Relaxed crystal structures

MgSnSb2 (I-42d), relaxed in HSE06:
{"group": "I-42d", "cell": {"a": 6.563, "c": 12.867}, "sites": [["Mg", "4a", 0, 0, 0], ["Sn", "4b", 0, 0, 0.5], ["Sb", "8d", 0.2506, 0.25, 0.125]]}
